Relaxed surfaces of HfNb5C6 (C2/m)

Miller indices refer to the conventional cell with roughly a = 5.5 Å, b = 9.6 Å, c = 5.5 Å, beta = 109.6°. A slab's termination, or an adsorbate's site, needn't be the most stable one. Unless it was free, the lattice is the bulk crystal's, which may come from another functional.

A (10-1) slab (24 C, 4 Hf and 20 Nb atoms), relaxed in RPBE:
48
Lattice="6.4066 0 0 0 9.6052 0 0 0 21.8195" pbc="T T F"
C 3.193 0 7.478
C 6.402 0 7.476
C 3.222 3.183 7.482
C 6.377 3.178 7.486
Hf 1.596 4.803 7.543
C 3.222 6.422 7.482
C 6.377 6.428 7.486
Nb 1.593 1.587 7.669
Nb 4.804 1.596 7.674
Nb 4.792 4.803 7.659
Nb 1.593 8.018 7.669
Nb 4.804 8.009 7.674
C 1.582 1.603 9.739
C 4.814 1.612 9.735
C 1.598 4.803 9.726
C 4.792 4.803 9.713
C 1.582 8.002 9.739
C 4.814 7.993 9.735
Nb 0 0 9.831
Hf 3.196 0 9.841
Nb 0.022 3.211 9.841
Nb 3.167 3.213 9.836
Nb 0.022 6.394 9.841
Nb 3.167 6.393 9.836
Nb 1.567 1.592 11.978
Nb 4.829 1.59 11.984
Nb 1.588 4.803 11.988
Hf 4.799 4.803 11.978
Nb 1.567 8.013 11.978
Nb 4.829 8.015 11.984
C 3.204 0 12.107
C 6.397 0 12.094
C 0.006 3.2 12.08
C 3.182 3.191 12.084
C 0.006 6.405 12.08
C 3.182 6.414 12.084
Nb 3.191 3.206 14.145
Nb 3.191 6.399 14.145
Nb 3.204 0 14.16
Nb 6.403 3.216 14.151
Nb 6.403 6.39 14.151
Hf 6.4 0 14.276
C 1.618 1.625 14.333
C 4.774 1.62 14.338
C 1.593 4.803 14.344
C 4.802 4.803 14.341
C 1.618 7.98 14.333
C 4.774 7.985 14.338

A (10-1) slab with H added as an adsorbate (24 C, 1 H, 4 Hf and 20 Nb atoms), relaxed in RPBE with the first 24 atoms held:
49
Lattice="6.4066 0 0 0 9.6052 0 0 0 21.8195" pbc="T T F"
C 3.193 0 6.228
C 6.402 0 6.226
C 3.222 3.183 6.232
C 6.377 3.178 6.236
C 3.222 6.422 6.232
C 6.377 6.428 6.236
Hf 1.596 4.803 6.293
Nb 1.593 1.587 6.419
Nb 4.804 1.596 6.424
Nb 4.792 4.803 6.409
Nb 1.593 8.018 6.419
Nb 4.804 8.009 6.424
C 1.582 1.603 8.489
C 4.814 1.612 8.485
C 1.598 4.803 8.476
C 4.792 4.803 8.463
C 1.582 8.002 8.489
C 4.814 7.993 8.485
Nb 0 0 8.581
Hf 3.196 0 8.591
Nb 0.022 3.211 8.591
Nb 3.167 3.213 8.586
Nb 0.022 6.394 8.591
Nb 3.167 6.393 8.586
Nb 1.572 1.596 10.724
Nb 4.826 1.592 10.725
Nb 1.591 4.803 10.735
Hf 4.799 4.802 10.748
Nb 1.572 8.009 10.724
Nb 4.826 8.014 10.725
C 6.4 0 10.837
C 0.008 3.199 10.82
C 3.182 3.19 10.828
C 0.008 6.406 10.819
C 3.182 6.415 10.828
C 3.204 0 10.854
Nb 3.21 0 12.909
Nb 0.04 3.161 12.879
Nb 3.157 3.159 12.875
Nb 0.041 6.445 12.879
Nb 3.157 6.447 12.875
Hf 6.394 0 13.02
C 1.615 1.626 13.098
C 4.775 1.616 13.094
C 1.594 4.803 13.1
C 1.616 7.98 13.099
C 4.775 7.99 13.093
C 4.802 4.803 13.219
H 4.867 4.8 14.338

A (131) slab (24 C, 4 Hf and 20 Nb atoms), relaxed in RPBE:
48
Lattice="7.1632 0 0 2.8739 8.5958 0 0 0 21.8343" pbc="T T F"
C 2.9 1.43 7.502
Hf 0.721 2.154 7.548
C 5.7 2.881 7.505
C 8.606 4.33 7.473
C 4.301 5.73 7.512
C 7.169 7.167 7.492
C 2.875 8.568 7.463
Nb 5.006 0.715 7.677
Nb 3.598 3.596 7.673
Nb 6.45 5.028 7.676
Nb 2.159 6.447 7.683
Nb 5.02 7.868 7.678
C 5.011 0.736 9.738
C 7.877 2.15 9.737
C 3.602 3.582 9.726
C 6.447 5.007 9.735
C 2.169 6.449 9.744
Nb 0.025 0.029 9.833
Nb 2.809 1.447 9.841
Nb 5.788 2.852 9.846
Nb 1.429 4.268 9.849
Nb 4.284 5.747 9.848
Hf 7.175 7.168 9.846
C 5.011 7.883 9.751
Nb 5.078 0.706 11.993
Nb 7.861 2.124 12.002
Hf 3.585 3.581 11.989
Nb 6.477 5.002 11.987
Nb 2.168 6.481 11.986
Nb 4.972 7.897 11.988
C 0.009 0.003 12.097
C 2.875 1.417 12.096
C 5.75 2.865 12.083
C 8.591 4.3 12.09
C 4.314 5.742 12.1
C 7.159 7.167 12.108
Nb 2.881 1.438 14.158
Nb 5.741 2.88 14.156
Nb 1.438 4.302 14.151
Nb 4.311 5.721 14.159
Nb 7.163 7.153 14.161
Hf 0.003 -0.001 14.286
C 4.986 0.724 14.332
C 3.591 3.582 14.342
C 6.459 5.019 14.323
C 5.06 7.868 14.329
C 7.886 2.181 14.371
C 2.154 6.419 14.362

A (131) slab with H added as an adsorbate (24 C, 1 H, 4 Hf and 20 Nb atoms), relaxed in RPBE with the first 24 atoms held:
49
Lattice="7.1632 0 0 2.8739 8.5958 0 0 0 21.8343" pbc="T T F"
C 8.606 4.33 6.223
C 7.169 7.167 6.242
C 2.875 8.568 6.213
C 2.9 1.43 6.252
Hf 0.721 2.154 6.298
C 5.7 2.881 6.255
C 4.301 5.73 6.262
Nb 5.006 0.715 6.427
Nb 3.598 3.596 6.423
Nb 6.45 5.028 6.426
Nb 2.159 6.447 6.433
Nb 5.02 7.868 6.428
C 5.011 0.736 8.488
C 7.877 2.15 8.487
C 3.602 3.582 8.476
C 6.447 5.007 8.485
C 2.169 6.449 8.494
C 5.011 7.883 8.501
Nb 0.025 0.029 8.583
Nb 2.809 1.447 8.591
Nb 5.788 2.852 8.596
Nb 1.429 4.268 8.599
Nb 4.284 5.747 8.598
Hf 7.175 7.168 8.596
Nb 5.085 0.696 10.731
Nb 7.852 2.116 10.745
Hf 3.588 3.577 10.746
Nb 6.482 5.008 10.728
Nb 2.178 6.485 10.722
Nb 4.964 7.897 10.731
C 0.01 0.001 10.845
C 2.874 1.411 10.846
C 5.752 2.864 10.825
C 8.592 4.3 10.833
C 4.32 5.742 10.85
C 7.162 7.166 10.853
Nb 2.859 1.368 12.892
Nb 5.795 2.854 12.886
Nb 8.554 4.328 12.878
Nb 4.346 5.779 12.892
Nb 7.182 7.155 12.903
Hf 10.029 8.587 13.033
C 4.99 0.719 13.09
C 7.88 2.176 13.129
C 6.469 5.02 13.084
C 2.15 6.422 13.118
C 5.06 7.868 13.093
C 3.593 3.58 13.232
H 3.557 3.571 14.353

A (10-1) slab (30 C, 5 Hf and 25 Nb atoms), relaxed in r2SCAN:
60
Lattice="6.3725 0 0 0 9.5563 0 0 0 24.026" pbc="T T F"
C 3.182 0 7.483
C 6.368 0 7.457
C 3.209 3.167 7.476
C 6.349 3.162 7.481
Hf 1.591 4.778 7.529
C 3.209 6.389 7.476
C 6.349 6.394 7.481
Nb 4.772 4.778 7.641
Nb 1.583 1.58 7.651
Nb 4.783 1.585 7.652
Nb 1.583 7.976 7.651
Nb 4.783 7.971 7.652
C 4.789 1.608 9.739
C 1.594 4.778 9.724
C 4.766 4.778 9.729
C 4.789 7.948 9.739
Nb 0.018 0 9.773
Hf 3.177 0 9.795
C 1.58 1.599 9.759
Nb 0.024 3.205 9.77
Nb 3.15 3.202 9.777
Nb 0.024 6.351 9.77
Nb 3.15 6.355 9.777
C 1.58 7.958 9.759
C 3.199 0 12.029
C 6.355 0 11.997
Nb 1.591 1.594 12.013
Nb 4.777 1.592 12.013
C 0.011 3.175 12.009
C 3.171 3.175 12.017
Nb 1.591 4.778 12.013
Hf 4.777 4.778 12.013
C 0.011 6.381 12.009
C 3.171 6.381 12.017
Nb 1.591 7.962 12.013
Nb 4.777 7.964 12.013
Hf 0.005 0 14.231
Nb 0.032 3.202 14.249
Nb 0.032 6.355 14.249
Nb 3.164 0 14.253
C 1.602 1.599 14.267
C 4.765 1.608 14.287
Nb 3.158 3.205 14.256
C 1.587 4.778 14.302
C 4.788 4.778 14.297
Nb 3.158 6.351 14.256
C 4.765 7.948 14.287
C 1.602 7.958 14.267
Nb 1.599 1.58 16.374
Nb 4.771 1.585 16.374
Nb 4.782 4.778 16.385
Nb 1.599 7.976 16.374
Nb 4.771 7.971 16.374
C 6.372 0 16.543
C 3.205 3.162 16.545
C 6.345 3.167 16.55
Hf 1.591 4.778 16.497
C 3.205 6.394 16.545
C 6.345 6.389 16.55
C 3.186 0 16.569

A (131) slab (30 C, 5 Hf and 25 Nb atoms), relaxed in r2SCAN:
60
Lattice="7.1242 0 0 2.8508 8.5469 0 0 0 24.0463" pbc="T T F"
C 2.883 1.423 7.498
Hf 0.716 2.136 7.534
C 5.671 2.863 7.5
C 8.557 4.3 7.491
C 4.261 5.695 7.498
C 7.13 7.122 7.487
C 2.857 8.518 7.467
Nb 4.981 0.706 7.666
Nb 3.569 3.574 7.657
Nb 6.411 4.995 7.668
Nb 2.15 6.406 7.663
Nb 4.976 7.824 7.666
C 7.836 2.136 9.745
C 3.571 3.563 9.735
Nb 0.023 0.042 9.783
C 4.98 0.726 9.753
Nb 2.803 1.422 9.782
Nb 5.745 2.839 9.788
Nb 8.523 4.232 9.787
C 6.412 4.981 9.756
Nb 4.287 5.712 9.79
C 2.158 6.403 9.75
Hf 7.128 7.125 9.814
C 4.977 7.835 9.77
C 0.005 0 12.005
Nb 4.997 0.723 11.995
C 2.861 1.417 12.022
C 5.713 2.847 12.013
Hf 3.563 3.562 12.023
C 8.538 4.276 12.033
Nb 6.408 4.977 11.983
C 4.266 5.707 12.025
C 7.122 7.123 12.041
Nb 4.989 7.835 12.023
Nb 0.718 2.146 12.063
Nb 9.254 6.4 12.052
Hf 9.973 8.546 14.233
C 4.968 0.72 14.296
Nb 2.84 1.411 14.256
C 0.714 2.142 14.291
Nb 5.728 2.891 14.259
C 3.555 3.56 14.312
Nb 8.506 4.285 14.258
C 6.415 4.987 14.301
Nb 4.323 5.701 14.264
C 2.147 6.397 14.294
Nb 7.103 7.082 14.263
C 5 7.835 14.276
Nb 4.977 0.718 16.383
Nb 0.715 2.128 16.378
Nb 3.558 3.549 16.389
Nb 2.145 6.417 16.38
Nb 5.001 7.846 16.38
C 2.866 1.428 16.549
C 1.455 4.26 16.546
Hf 6.411 4.987 16.513
C 4.243 5.7 16.548
C 7.121 0.001 16.56
C 5.694 2.824 16.556
C 7.12 7.152 16.579
